Relaxed point defects in In4Al4S5Se3 (Cc)

Each is one defect in a periodic cell, named by the atoms that it adds and removes. Nearby atoms may have rearranged, and its site needn't be the most stable one. Unless it was free, the lattice is the bulk crystal's, which may come from another functional.

In in place of one Se atom (Al16In17S20Se11, charge -4, atomic moments summing to 0.4 μB), relaxed in r2SCAN:
64
Lattice="0 -10.414 0 -10.5558 0 -0.0003 2.3369 0 -15.6586" pbc="T T T"
In -8.197 -6.485 -14.862
In 0.267 -8.751 -14.517
Se -3.736 -2.116 -14.459
Se -6.417 -10.08 -14.287
Se -0.979 -4.502 -14.314
In -5.2 -5.556 -14.05
In -7.542 -3.459 -13.78
In 1.142 -1.092 -13.81
Al -7.648 -8.47 -13.006
Al 0.504 -5.84 -13.03
Al -2.374 -3.238 -12.922
Al -4.888 -0.8 -12.901
S -0.749 -7.424 -11.946
S -3.616 -9.817 -11.679
S -6.245 -7.224 -11.629
S -0.962 -2.012 -11.63
S -3.501 -4.633 -11.53
S 1.586 -4.561 -11.455
S -8.626 -9.923 -11.431
S -6.144 -2 -11.435
Al 0.447 -8.573 -10.418
Al -2.283 -0.67 -10.407
Al -7.54 -5.905 -10.339
Al -4.822 -3.355 -10.248
In -3.071 -7.418 -10.011
In -6.286 -9.456 -9.676
In -8.509 -2.142 -9.713
In -1.161 -4.259 -9.638
S -1.059 -9.67 -9.162
S -6.268 -4.567 -9.038
Se -8.844 -7.264 -8.87
Se -3.408 -2.069 -8.794
Se -4.579 -8.485 -6.817
Se 0.52 -3.239 -6.779
Se -7.127 -0.915 -6.751
Se -1.893 -6.076 -6.646
In -6.873 -6.331 -6.199
In -1.625 -0.965 -6.085
In -5.036 -3.131 -5.953
In 0.231 -8.285 -5.853
Al -5.833 -9.877 -5.362
Al -8.618 -2.058 -5.275
Al -3.311 -7.29 -5.184
Al -0.643 -4.641 -5.234
S -7.259 -8.574 -4.223
S -4.749 -5.957 -4.084
S -1.976 -3.262 -4.065
S -4.562 -0.8 -4.114
S -9.911 -5.976 -4.001
S -7.262 -3.334 -4.048
S -9.905 -0.679 -4.044
S -2.023 -8.472 -3.794
Al -5.982 -7.358 -2.815
Al -8.566 -4.65 -2.794
Al -3.343 -9.946 -2.706
Al -0.64 -2.004 -2.731
In -3.995 -3.965 -1.911
In -7.671 -0.39 -1.883
S -7.281 -6.024 -1.552
S -2.008 -0.808 -1.435
Se -4.837 -8.735 -1.264
Se -9.781 -3.246 -1.305
In -9.259 -8.186 -1.189
In -2.407 -6.456 -0.997

In in place of one Al atom (Al15In17S20Se12, charge -2), relaxed in r2SCAN:
64
Lattice="0 -10.414 0 -10.5558 0 -0.0003 2.3369 0 -15.6586" pbc="T T T"
Se -6.055 -9.54 -14.493
Se 1.702 -7.094 -14.493
Se -0.944 -4.374 -14.48
Se -3.456 -1.783 -14.542
In 0.98 -1.827 -13.981
In -3.784 -7.442 -13.842
In -0.473 -9.162 -13.72
In -6.026 -4.464 -13.706
Al -4.768 -0.511 -13.055
Al -7.386 -8.242 -12.98
Al 0.57 -5.544 -13.048
Al -2.292 -3.114 -12.98
S -8.581 -3.926 -12.4
S -5.902 -6.981 -11.901
S -6.072 -1.814 -11.788
S -3.484 -9.615 -11.733
S -8.695 -9.533 -11.635
S -3.497 -4.436 -11.605
S -0.895 -1.918 -11.631
S -0.634 -6.781 -11.539
Al -2.171 -0.488 -10.459
In -7.82 -5.794 -10.445
Al -4.803 -3.042 -10.396
Al 0.633 -8.194 -10.278
In -8.39 -2.215 -9.958
In -3.264 -7.307 -9.879
In -1.273 -4.079 -9.566
In -6.52 -9.546 -9.501
S -1.007 -9.416 -9.259
S -6.272 -4.078 -9.082
Se -3.395 -1.815 -8.887
Se -8.634 -7.755 -8.283
Se -4.772 -8.503 -6.701
Se 0.491 -3.275 -6.668
Se -1.911 -6.166 -6.64
Se -7.29 -0.9 -6.614
In -0.016 -8.833 -6.51
In -5.299 -3.255 -6.439
In -6.996 -6.258 -6.018
In -1.758 -1.063 -5.873
Al -5.992 -9.902 -5.202
Al -3.387 -7.316 -5.166
Al -0.679 -4.737 -5.19
Al -8.717 -2.097 -5.114
S -7.318 -8.521 -4.013
S -9.853 -6.005 -3.964
S -4.668 -0.804 -3.971
S -4.65 -5.955 -3.873
S -2.025 -3.445 -3.915
S -2.071 -8.551 -3.818
S -7.342 -3.307 -3.804
S 0.56 -0.759 -3.826
Al -3.399 -9.924 -2.657
Al -5.998 -7.289 -2.648
Al -8.635 -4.702 -2.605
Al -0.736 -2.142 -2.601
In -9.596 -8.207 -2.001
In -4.364 -3.027 -1.959
In -2.474 -6.36 -1.799
In -7.759 -1.142 -1.703
S -2.207 -0.943 -1.387
S -7.416 -6.123 -1.343
Se -4.659 -8.568 -1.138
Se -9.903 -3.341 -1.065

In in place of one Al atom (Al15In17S20Se12, charge -1, atomic moments summing to 0.5 μB), relaxed in r2SCAN:
64
Lattice="0 -10.414 0 -10.5558 0 -0.0003 2.3369 0 -15.6586" pbc="T T T"
Se -3.531 -1.865 -14.554
Se -6.07 -9.543 -14.501
Se 1.687 -7.117 -14.52
Se -0.916 -4.376 -14.47
In 1.056 -1.956 -13.975
In -3.902 -7.386 -13.93
In -0.49 -9.277 -13.804
In -6.001 -4.356 -13.711
Al -4.782 -0.525 -13.066
Al -7.457 -8.3 -13.002
Al 0.526 -5.629 -13.049
Al -2.306 -3.136 -12.984
S -8.635 -4.116 -12.161
S -3.467 -9.614 -11.79
S -6.017 -7.091 -11.781
S -6.115 -1.826 -11.805
S -8.748 -9.63 -11.686
S -0.913 -1.927 -11.651
S -0.682 -6.894 -11.604
S -3.549 -4.455 -11.628
Al -2.193 -0.496 -10.482
Al 0.539 -8.32 -10.35
In -7.653 -5.722 -10.37
Al -4.83 -3.042 -10.41
In -8.422 -2.082 -9.856
In -3.163 -7.326 -9.829
In -6.442 -9.437 -9.629
In -1.326 -4.062 -9.565
S -1.012 -9.489 -9.21
S -6.274 -4.065 -9.044
Se -3.428 -1.811 -8.914
Se -8.682 -7.474 -8.542
Se -4.767 -8.492 -6.703
Se 0.511 -3.278 -6.688
Se -1.919 -6.15 -6.629
Se -7.264 -0.885 -6.61
In 0.043 -8.603 -6.413
In -5.237 -3.183 -6.298
In -6.938 -6.255 -5.942
In -1.676 -1.039 -5.915
Al -5.971 -9.889 -5.191
Al -3.392 -7.314 -5.157
Al -0.667 -4.715 -5.192
Al -8.698 -2.094 -5.13
S -7.303 -8.53 -3.982
S -9.86 -6.003 -3.962
S -2.015 -3.393 -3.952
S -4.641 -0.794 -3.962
S -4.66 -5.949 -3.869
S -2.059 -8.539 -3.814
S -7.331 -3.313 -3.812
S -9.98 -0.751 -3.846
Al -3.371 -9.923 -2.634
Al -5.988 -7.291 -2.622
Al -8.628 -4.708 -2.604
Al -0.723 -2.123 -2.606
In -9.604 -8.24 -2.009
In -4.343 -3.03 -1.956
In -2.448 -6.329 -1.798
In -7.754 -1.138 -1.723
S -2.176 -0.934 -1.358
S -7.413 -6.119 -1.329
Se -4.629 -8.553 -1.114
Se -9.901 -3.345 -1.074

In in place of one Al atom (Al15In17S20Se12, charge -3, atomic moments summing to 0.5 μB), relaxed in r2SCAN:
64
Lattice="0 -10.414 0 -10.5558 0 -0.0003 2.3369 0 -15.6586" pbc="T T T"
Se 1.629 -7.247 -14.694
Se -5.979 -9.543 -14.607
Se -3.319 -1.762 -14.65
Se -0.921 -4.475 -14.525
In -0.427 -9.576 -13.987
In -3.973 -7.02 -13.829
In -6.136 -4.481 -13.691
In 1.225 -2.027 -13.703
Al -7.408 -8.311 -13.154
Al 0.604 -5.709 -13.162
Al -4.656 -0.48 -13.164
Al -2.254 -3.156 -13.062
S -8.502 -4.227 -12.349
S -3.263 -9.59 -11.951
S -6.172 -6.889 -12.013
S -6.067 -1.755 -11.97
S -8.674 -9.619 -11.812
S -3.6 -4.391 -11.732
S -0.565 -6.787 -11.568
S -0.878 -2.07 -11.622
Al -4.864 -2.949 -10.503
Al -2.1 -0.501 -10.547
Al 0.638 -8.315 -10.45
In -4.298 -7.562 -10.043
In -6.576 -9.56 -9.619
In -8.921 -4.699 -9.581
In -1.594 -4.468 -9.622
In -8.177 -1.707 -9.46
S -0.764 -9.64 -9.297
S -6.213 -4.02 -9.094
Se -3.526 -1.638 -9.018
Se -8.503 -7.513 -8.686
In 0.207 -8.666 -6.728
In -5.069 -3.226 -6.714
Se -4.687 -8.577 -6.612
Se -1.905 -6.153 -6.561
Se 0.521 -3.282 -6.563
Se -7.237 -0.922 -6.468
In -6.76 -6.316 -6.004
In -1.614 -1.026 -5.887
Al -5.921 -9.916 -5.086
Al -3.323 -7.362 -5.086
Al -0.687 -4.729 -5.099
Al -8.649 -2.157 -5
S -7.286 -8.506 -3.98
S -9.906 -6.014 -3.858
S -4.648 -5.976 -3.867
S -2.024 -3.357 -3.899
S -9.968 -0.769 -3.798
S -4.629 -0.799 -3.825
S -1.997 -8.571 -3.742
S -7.29 -3.391 -3.725
Al -3.354 -9.894 -2.555
Al -5.976 -7.289 -2.59
Al -8.641 -4.728 -2.543
Al -0.723 -2.112 -2.543
In -9.599 -8.341 -2.028
In -4.335 -3.078 -1.913
In -2.453 -6.279 -1.722
In -7.727 -1.211 -1.547
S -7.41 -6.147 -1.302
S -2.146 -0.897 -1.289
Se -4.611 -8.514 -1.049
Se -9.92 -3.357 -1.018
